Relaxed structures: Fd-3m MgRh2O4(100) on Pca21 PtGeSe(010)

1 cell of MgRh2O4(100) on 1 of PtGeSe(010), with [01-1] along [001]; the film is strained by +0.1% and −0.3% in the plane and +0.1% along its normal. The learned potential PET-MAD placed the film on the substrate, for up to three pairs of terminations. DFT then relaxed up to 6 Å on each side of the interface, with the rest of the substrate held and the rest of the film rigid, and the same atoms of each slab alone.

The interface (16 Ge, 11 Mg, 44 O, 16 Pt, 22 Rh and 16 Se atoms), relaxed in r2SCAN+rVV10:
125
Lattice="6.0099 0 0 0 6.0374 0 0 0 60.48" pbc="T T F"
Se 0.707 3.715 6.534
Se 3.711 5.343 6.536
Pt 2.983 3.028 7.413
Pt 5.991 6.031 7.411
Ge 2.283 0.704 7.948
Ge 5.288 2.317 7.947
Ge 2.249 3.743 9.592
Ge 5.253 5.313 9.589
Pt 6.002 3.059 10.246
Pt 2.996 5.999 10.246
Se 0.676 0.713 10.99
Se 3.685 2.306 10.992
Se 0.693 3.721 12.668
Se 3.698 5.335 12.668
Pt 0.022 0.053 13.419
Pt 3.027 2.965 13.419
Ge 2.297 0.715 14.12
Ge 5.302 2.304 14.12
Ge 2.297 3.734 15.645
Ge 5.302 5.322 15.645
Pt 0.022 3.072 16.346
Pt 3.027 5.984 16.346
Se 0.693 0.702 17.097
Se 3.698 2.316 17.097
Se 0.693 3.721 18.76
Se 3.698 5.335 18.76
Pt 0.022 0.053 19.512
Pt 3.027 2.965 19.512
Ge 2.297 0.715 20.213
Ge 5.302 2.304 20.213
Ge 2.297 3.734 21.737
Ge 5.302 5.322 21.737
Pt 0.022 3.072 22.439
Pt 3.027 5.984 22.439
Se 0.693 0.702 23.19
Se 3.698 2.316 23.19
Se 0.698 3.734 24.834
Se 3.698 5.34 24.849
Pt 0.024 0.067 25.602
Pt 3.038 2.968 25.577
Ge 2.293 0.719 26.312
Ge 5.307 2.325 26.283
Ge 2.344 3.715 27.796
Ge 5.286 5.378 27.844
Pt 0.068 3.045 28.463
Pt 2.965 6.009 28.519
Se 3.763 2.459 29.378
Se 0.664 0.638 29.481
O 0.78 3.498 30.367
Rh 5.149 4.473 30.534
O 3.448 5.528 30.537
Mg 2.383 3.649 31.352
Rh 3.539 0.435 32.34
Rh 0.508 0.52 32.271
O 4.996 1.802 32.361
O 2.081 1.883 32.41
O 5.068 5.144 32.428
O 2.003 5.153 32.537
Mg 5.088 3.42 33.465
O 0.653 0.55 34.327
O 3.433 0.573 34.395
Rh 2.049 2.051 34.464
Rh 2.038 5.083 34.511
O 0.677 3.562 34.599
O 3.424 3.565 34.583
Mg 5.058 0.537 35.54
O 2.062 2.163 36.55
O 2.055 4.951 36.549
Rh 0.555 3.558 36.633
Rh 3.559 3.557 36.631
O 5.067 2.165 36.715
O 5.057 4.952 36.714
Mg 2.059 0.538 37.695
O 0.439 3.565 38.683
O 3.674 3.556 38.682
O 0.44 0.546 38.847
O 3.676 0.537 38.848
Rh 5.063 2.051 38.765
Rh 5.062 5.069 38.765
Mg 2.057 3.559 39.835
O 5.06 1.933 40.815
O 5.067 5.182 40.815
Rh 0.554 0.539 40.896
Rh 3.56 0.539 40.899
O 2.052 1.933 40.979
O 2.062 5.184 40.98
Mg 5.064 3.557 41.961
O 0.669 0.537 42.947
O 3.443 0.546 42.949
Rh 2.058 2.051 43.03
Rh 2.058 5.07 43.03
O 0.671 3.556 43.114
O 3.445 3.565 43.112
Mg 5.062 0.541 44.101
O 2.062 2.163 45.081
O 2.055 4.951 45.08
O 5.067 2.165 45.246
Rh 0.555 3.558 45.164
Rh 3.559 3.557 45.162
O 5.057 4.952 45.245
Mg 2.059 0.538 46.226
O 0.439 3.565 47.214
O 3.674 3.556 47.213
Rh 5.063 2.051 47.296
Rh 5.062 5.069 47.296
O 0.44 0.546 47.378
O 3.676 0.537 47.379
Mg 2.059 3.572 48.374
O 5.056 1.939 49.34
O 5.058 5.2 49.339
Rh 0.545 0.544 49.42
Rh 3.552 0.545 49.437
O 2.054 1.907 49.483
O 2.055 5.209 49.479
Mg 4.943 3.573 50.451
O 0.609 0.561 51.457
O 3.368 0.576 51.524
Rh 1.98 2.111 51.542
O 3.325 3.576 51.486
O 0.611 3.562 51.557
Rh 1.997 5.064 51.579
Mg 5.022 0.703 52.574
O 1.684 4.745 53.45
Rh 0.621 3.24 53.544
O 5.472 1.904 53.978

The strained slab of Fd-3m MgRh2O4(100) alone (11 Mg, 44 O and 22 Rh atoms), relaxed in r2SCAN+rVV10:
77
Lattice="6.0099 0 0 0 6.0374 0 0 0 38.4" pbc="T T F"
O 0.658 4.013 7.224
Rh 5.299 5.185 7.562
O 3.808 0.257 7.701
Mg 1.843 3.496 8.612
O 5.069 5.089 9.544
Rh 0.497 0.441 9.616
Rh 3.568 0.476 9.568
O 5.041 1.791 9.709
O 2.051 1.852 9.653
O 2.065 5.105 9.701
Mg 5.043 3.443 10.703
O 0.705 0.541 11.64
O 3.428 0.534 11.671
Rh 2.062 2.04 11.723
Rh 2.063 5.06 11.735
O 0.673 3.555 11.816
O 3.429 3.558 11.827
Mg 5.061 0.549 12.786
O 2.068 2.17 13.781
O 2.06 4.958 13.781
O 5.073 2.171 13.947
Rh 0.561 3.564 13.865
Rh 3.564 3.564 13.863
O 5.062 4.958 13.945
Mg 2.064 0.545 14.927
O 0.444 3.572 15.915
O 3.68 3.563 15.914
Rh 5.069 2.058 15.997
Rh 5.068 5.076 15.997
O 3.682 0.543 16.08
O 0.445 0.552 16.078
Mg 2.063 3.566 17.067
O 5.065 1.939 18.047
O 5.072 5.189 18.047
Rh 0.559 0.545 18.128
Rh 3.566 0.546 18.131
O 2.057 1.94 18.211
O 2.068 5.19 18.212
Mg 5.069 3.563 19.193
O 0.675 0.544 20.179
O 3.449 0.553 20.181
Rh 2.063 2.057 20.262
O 0.677 3.562 20.346
O 3.45 3.571 20.344
Rh 2.064 5.077 20.262
Mg 5.068 0.547 21.332
O 2.068 2.17 22.313
O 2.06 4.958 22.312
Rh 0.561 3.564 22.396
Rh 3.564 3.564 22.393
O 5.073 2.171 22.478
O 5.062 4.958 22.477
Mg 2.064 0.545 23.458
O 0.444 3.572 24.446
O 3.68 3.563 24.445
Rh 5.069 2.058 24.528
Rh 5.068 5.076 24.528
O 3.682 0.543 24.611
O 0.445 0.552 24.61
Mg 2.064 3.578 25.606
O 5.061 1.945 26.571
O 5.064 5.207 26.571
Rh 0.55 0.55 26.652
Rh 3.557 0.552 26.669
O 2.06 1.914 26.715
O 2.06 5.215 26.711
Mg 4.948 3.58 27.683
O 0.614 0.568 28.688
O 3.33 3.582 28.718
O 3.374 0.583 28.756
Rh 1.985 2.118 28.773
O 0.617 3.569 28.788
Rh 2.002 5.071 28.811
Mg 5.027 0.709 29.806
O 1.689 4.752 30.681
Rh 0.627 3.247 30.775
O 5.477 1.91 31.209

The interface (16 Ge, 11 Mg, 44 O, 16 Pt, 22 Rh and 16 Se atoms), relaxed in r2SCAN+rVV10:
125
Lattice="6.0099 0 0 0 6.0374 0 0 0 60.48" pbc="T T F"
Se 0.707 3.715 6.578
Se 3.711 5.343 6.58
Pt 2.983 3.028 7.457
Pt 5.991 6.031 7.455
Ge 2.283 0.704 7.992
Ge 5.288 2.317 7.991
Ge 2.249 3.743 9.637
Ge 5.253 5.313 9.633
Pt 6.002 3.059 10.29
Pt 2.996 5.999 10.29
Se 0.676 0.713 11.034
Se 3.685 2.306 11.036
Se 0.693 3.721 12.712
Se 3.698 5.335 12.712
Pt 0.022 0.053 13.464
Pt 3.027 2.965 13.464
Ge 2.297 0.715 14.165
Ge 5.302 2.304 14.165
Ge 2.297 3.734 15.689
Ge 5.302 5.322 15.689
Pt 0.022 3.072 16.39
Pt 3.027 5.984 16.39
Se 0.693 0.702 17.142
Se 3.698 2.316 17.142
Se 0.693 3.721 18.805
Se 3.698 5.335 18.805
Pt 0.022 0.053 19.556
Pt 3.027 2.965 19.556
Ge 2.297 0.715 20.257
Ge 5.302 2.304 20.257
Ge 2.297 3.734 21.782
Ge 5.302 5.322 21.782
Pt 0.022 3.072 22.483
Pt 3.027 5.984 22.483
Se 0.693 0.702 23.234
Se 3.698 2.316 23.234
Se 0.689 3.724 24.895
Se 3.684 5.346 24.886
Pt 0.021 0.095 25.631
Pt 3.04 2.948 25.64
Ge 2.289 0.728 26.379
Ge 5.314 2.314 26.403
Ge 2.249 3.739 27.783
Ge 5.251 5.324 27.765
Pt 2.971 5.907 28.518
Pt 0.022 3.183 28.551
Se 3.893 2.216 29.595
Se 1.033 1.266 29.799
Rh 5.143 5.948 30.145
O 0.369 4.414 30.301
O 3.503 4.833 30.259
Mg 1.993 4.578 31.351
O 5.389 0.221 32.218
Rh 0.892 1.582 32.234
Rh 3.922 1.609 32.176
O 2.372 0.193 32.373
O 2.389 2.939 32.372
O 5.407 2.887 32.383
Mg 5.327 4.574 33.316
O 3.752 1.576 34.236
O 0.989 1.591 34.32
Rh 2.364 0.09 34.382
Rh 2.366 3.095 34.391
O 0.982 4.615 34.471
O 3.734 4.617 34.481
Mg 5.362 1.615 35.429
O 2.355 3.234 36.44
O 2.348 6.022 36.439
Rh 0.849 4.628 36.523
Rh 3.852 4.628 36.521
O 5.36 3.235 36.605
O 5.35 6.022 36.604
Mg 2.352 1.609 37.585
O 0.732 4.636 38.573
O 3.967 4.627 38.572
Rh 5.356 0.102 38.655
O 0.733 1.616 38.737
O 3.969 1.607 38.738
Rh 5.356 3.122 38.655
Mg 2.35 4.63 39.725
O 5.36 0.215 40.705
O 5.353 3.003 40.705
Rh 0.847 1.609 40.786
Rh 3.853 1.61 40.789
O 2.355 0.217 40.87
O 2.345 3.004 40.869
Mg 5.357 4.627 41.851
O 0.962 1.608 42.837
O 3.736 1.617 42.839
Rh 2.352 0.103 42.92
Rh 2.351 3.121 42.92
O 0.965 4.626 43.004
O 3.738 4.635 43.002
Mg 5.355 1.611 43.991
O 2.355 3.234 44.971
O 2.348 6.022 44.97
O 5.36 3.235 45.136
Rh 0.849 4.628 45.054
Rh 3.852 4.628 45.052
O 5.35 6.022 45.135
Mg 2.352 1.609 46.116
O 0.732 4.636 47.104
O 3.967 4.627 47.103
Rh 5.356 0.102 47.186
Rh 5.356 3.122 47.186
O 0.733 1.616 47.268
O 3.969 1.607 47.269
Mg 2.344 4.614 48.273
O 5.36 0.215 49.219
O 5.363 2.994 49.236
Rh 0.859 1.597 49.293
O 2.385 0.233 49.398
Rh 3.871 1.608 49.363
O 2.393 2.982 49.415
Mg 5.145 4.645 50.356
O 0.89 1.525 51.278
O 0.901 4.627 51.294
Rh 2.275 0.025 51.437
O 3.677 1.604 51.483
Rh 2.181 3.088 51.486
O 3.57 4.55 51.49
Mg 5.501 1.846 52.615
O 1.125 3.177 53.234
Rh 0.498 4.999 53.195
O 5.675 0.385 53.887

The strained slab of Fd-3m MgRh2O4(100) alone (11 Mg, 44 O and 22 Rh atoms), relaxed in r2SCAN+rVV10:
77
Lattice="6.0099 0 0 0 6.0374 0 0 0 38.4" pbc="T T F"
O 3.756 5.042 7.238
Rh 5.133 0.168 7.574
O 0.611 1.28 7.715
Mg 2.57 4.523 8.624
O 5.355 0.078 9.557
Rh 0.845 1.502 9.581
Rh 3.917 1.467 9.629
O 2.348 0.094 9.713
O 5.383 2.817 9.724
O 2.362 2.878 9.665
Mg 5.38 4.47 10.716
Rh 2.348 0.05 11.747
O 0.985 1.562 11.685
O 3.708 1.568 11.651
Rh 2.352 3.067 11.736
O 0.984 4.584 11.841
O 3.739 4.583 11.826
Mg 5.362 1.576 12.798
O 2.354 3.197 13.793
O 2.346 5.985 13.793
Rh 0.847 4.592 13.877
Rh 3.85 4.591 13.874
O 5.359 3.199 13.959
O 5.348 5.986 13.957
Mg 2.35 1.572 14.939
O 0.73 4.599 15.927
O 3.966 4.59 15.926
Rh 5.354 0.066 16.009
Rh 5.355 3.085 16.009
O 0.731 1.58 16.09
O 3.968 1.571 16.092
Mg 2.349 4.593 17.079
O 5.359 0.178 18.059
Rh 0.846 1.573 18.14
Rh 3.852 1.573 18.143
O 5.351 2.967 18.058
O 2.354 0.18 18.224
O 2.344 2.967 18.223
Mg 5.355 4.591 19.204
O 0.961 1.571 20.191
O 3.735 1.58 20.192
Rh 2.35 0.066 20.274
Rh 2.349 3.084 20.274
O 0.963 4.589 20.358
O 3.736 4.598 20.356
Mg 5.354 1.574 21.344
O 2.354 3.197 22.325
O 2.346 5.985 22.324
Rh 0.847 4.592 22.408
Rh 3.85 4.591 22.405
O 5.359 3.199 22.489
O 5.348 5.986 22.489
Mg 2.35 1.572 23.47
Rh 5.354 0.066 24.54
Rh 5.355 3.085 24.54
O 0.73 4.599 24.458
O 3.966 4.59 24.457
O 0.731 1.58 24.622
O 3.968 1.571 24.623
Mg 2.342 4.577 25.627
O 5.358 0.178 26.573
Rh 0.858 1.56 26.647
O 5.362 2.957 26.59
Rh 3.869 1.572 26.717
O 2.384 0.196 26.752
O 2.391 2.946 26.769
Mg 5.143 4.608 27.71
O 0.888 1.488 28.632
O 0.9 4.591 28.647
O 3.675 1.568 28.836
Rh 2.18 3.051 28.839
O 3.568 4.514 28.844
Rh 2.273 6.026 28.791
Mg 5.499 1.809 29.968
Rh 0.496 4.962 30.549
O 1.123 3.14 30.588
O 5.673 0.349 31.241
